Relaxed surfaces of ZnGa2SiAs4 (I-42m)

Miller indices refer to the conventional cell with roughly a = 5.7 Å, c = 11.3 Å. A slab's termination, or an adsorbate's site, needn't be the most stable one. Unless it was free, the lattice is the bulk crystal's, which may come from another functional.

A (110) slab (12 As, 6 Ga, 3 Si and 3 Zn atoms), relaxed in r2SCAN with the first 8 atoms held:
24
Lattice="6.8438 0 0 -2.2002 6.4804 0 0 0 23.9575" pbc="T T F"
Ga 3.422 0 11.008
As 5.741 0.79 10.956
Ga -1.1 3.24 11.008
As 1.219 4.03 11.06
Zn 0 0 13.001
As 2.294 0.873 13.001
Si 2.322 3.24 13.001
As 4.555 4.028 13.001
As 1.34 3.944 6.628
As 5.866 0.701 6.966
Ga -0.717 3.105 7.465
Ga 1.473 6.161 7.465
Zn 2.225 3.309 8.884
As 2.223 0.832 9.021
As 4.57 4.108 9.021
Si -2.198 6.479 8.994
As 1.207 4.039 14.922
Ga 3.385 0.005 15.05
Ga 5.727 3.274 15.05
As 5.711 0.811 15.069
Si -1.868 6.242 16.521
Zn 2.649 3.006 16.566
As 2.338 0.658 17.199
As 4.772 4.055 17.199

A (102) slab (24 As, 12 Ga, 6 Si and 6 Zn atoms), relaxed in r2SCAN:
48
Lattice="5.6373 0 0 0 15.84 0 0 0 23.9402" pbc="T T F"
As 4.355 7.927 6.671
As 4.203 11.945 6.731
As 4.408 3.882 6.888
As 4.217 15.71 6.866
Zn 3.164 5.94 7.397
Ga 3.164 9.844 7.437
Ga 3.107 1.958 7.53
Si 3.118 13.78 7.539
Ga 5.467 7.84 8.843
Si 5.534 3.927 8.94
Zn 5.517 11.799 8.892
As 1.283 5.846 8.957
As 1.329 9.821 9.047
As 1.339 13.779 9.011
Ga 5.579 15.79 8.961
As 1.269 1.986 9.067
As 4.193 3.897 10.917
As 4.112 7.891 10.931
As 4.095 11.735 10.925
Zn 2.747 1.912 11.047
Ga 2.71 5.865 10.971
Si 2.71 9.805 10.99
As 4.187 15.754 11
Ga 2.744 13.775 11.063
Zn 5.565 7.804 12.893
As 1.368 9.803 12.94
Ga 5.562 11.781 12.877
As 1.294 1.825 13.01
Ga 5.529 3.851 12.969
As 1.374 5.819 13.023
As 1.276 13.821 13.015
Si 5.528 15.751 12.95
As 4.088 7.73 14.874
As 4.157 11.777 14.93
As 4.147 15.735 14.893
As 4.101 3.87 14.983
Si 2.715 5.789 15
Ga 2.76 9.766 14.979
Zn 2.699 13.757 15.048
Ga 2.648 1.876 15.097
Ga 0.288 7.758 16.41
Si 0.299 11.776 16.401
Zn 0.345 3.776 16.543
Ga 0.346 15.712 16.503
As 1.59 5.834 17.052
As 1.398 9.847 17.074
As 1.384 13.611 17.209
As 1.536 1.789 17.27

A (211) slab (20 As, 10 Ga, 5 Si and 5 Zn atoms), relaxed in r2SCAN with the first 14 atoms held:
40
Lattice="6.8438 0 0 -0.1216 10.5062 0 0 0 25.8706" pbc="T T F"
Ga 1.1 2.242 10.91
As 2.111 8.265 11.225
Si 6.722 8.994 11.524
As 1.098 4.489 11.888
Ga 5.622 5.24 12.139
As 6.816 0.678 12.423
Zn 4.522 1.486 12.754
As 5.62 7.527 13.021
Ga 3.3 8.238 13.368
As 4.433 3.754 13.684
Si 2.2 4.483 13.983
As 3.298 10.485 14.346
Ga 1.1 0.729 14.598
As 2.172 6.674 14.881
As 3.235 2.393 7.081
As 2.522 10.441 7.276
Ga 1.327 3.745 7.814
As 1.283 6.128 7.797
Zn 0.346 10.436 8.256
As 6.618 2.206 8.8
Ga 6.051 6.536 8.836
Si 4.394 2.897 9.116
As 5.635 8.925 9.402
Ga 3.233 9.831 9.566
As 4.408 5.147 9.941
Zn 2.092 6.028 10.183
As 3.403 1.492 10.686
Zn 6.701 7.48 15.185
As 1.069 3.013 15.468
Ga 5.541 3.561 15.889
As 6.508 9.798 16.085
Si 4.382 0.042 16.507
As 5.579 5.87 16.743
Ga 3.345 6.796 17.117
Zn 2.524 3.255 17.386
As 4.63 2.098 17.621
Ga 1.072 8.847 17.757
Si 0.482 6.491 18.09
As 3.421 9.045 18.143
As 2.246 5.262 18.766

A (101) slab (24 As, 12 Ga, 6 Si and 6 Zn atoms), relaxed in r2SCAN with the first 22 atoms held:
48
Lattice="6.8438 0 0 -2.2002 10.274 0 0 0 29.026" pbc="T T F"
As 1.102 4.101 11.322
As 3.424 9.238 11.322
Zn 4.522 1.049 11.999
Zn 0 6.186 11.999
As 2.228 0.499 12.676
As 4.55 5.636 12.676
Ga 1.1 2.596 13.256
Ga 3.422 7.733 13.256
As 5.624 2.138 13.902
As 1.102 7.275 13.902
Si 4.522 4.143 14.513
Si 0 9.28 14.513
As 2.289 3.646 15.124
As 4.611 8.783 15.124
Ga 5.622 0.552 15.77
Ga 1.1 5.689 15.77
As 3.303 0.014 16.35
As 5.624 5.151 16.35
Zn 2.2 2.099 17.027
Zn 4.522 7.236 17.027
As -0.093 1.548 17.704
As 2.228 6.685 17.704
As 2.121 9.464 7.442
As 0.051 4.443 7.468
Zn 6.439 0.081 7.724
Ga 3.605 1.198 8.603
As 3.325 6.14 8.642
Ga -1.089 6.182 8.612
As 1.206 1.191 8.966
Si 0.046 3.256 9.383
Si 2.386 8.152 9.469
As 4.683 2.653 10.149
As 0.115 7.735 10.064
Ga 3.38 4.718 10.667
Ga -1.097 9.729 10.781
Ga 5.696 3.661 18.35
Ga 1.095 8.773 18.271
As 3.312 3.238 18.912
As -1.244 8.395 18.914
Si 6.769 0.181 19.635
Si 2.131 5.203 19.559
As 2.258 10.019 20.108
Ga 5.384 6.457 20.319
As -0.002 4.546 20.367
Ga 2.736 1.511 20.486
Zn 2.616 8.033 21.246
As 3.33 5.855 21.529
As 0.767 0.962 21.609
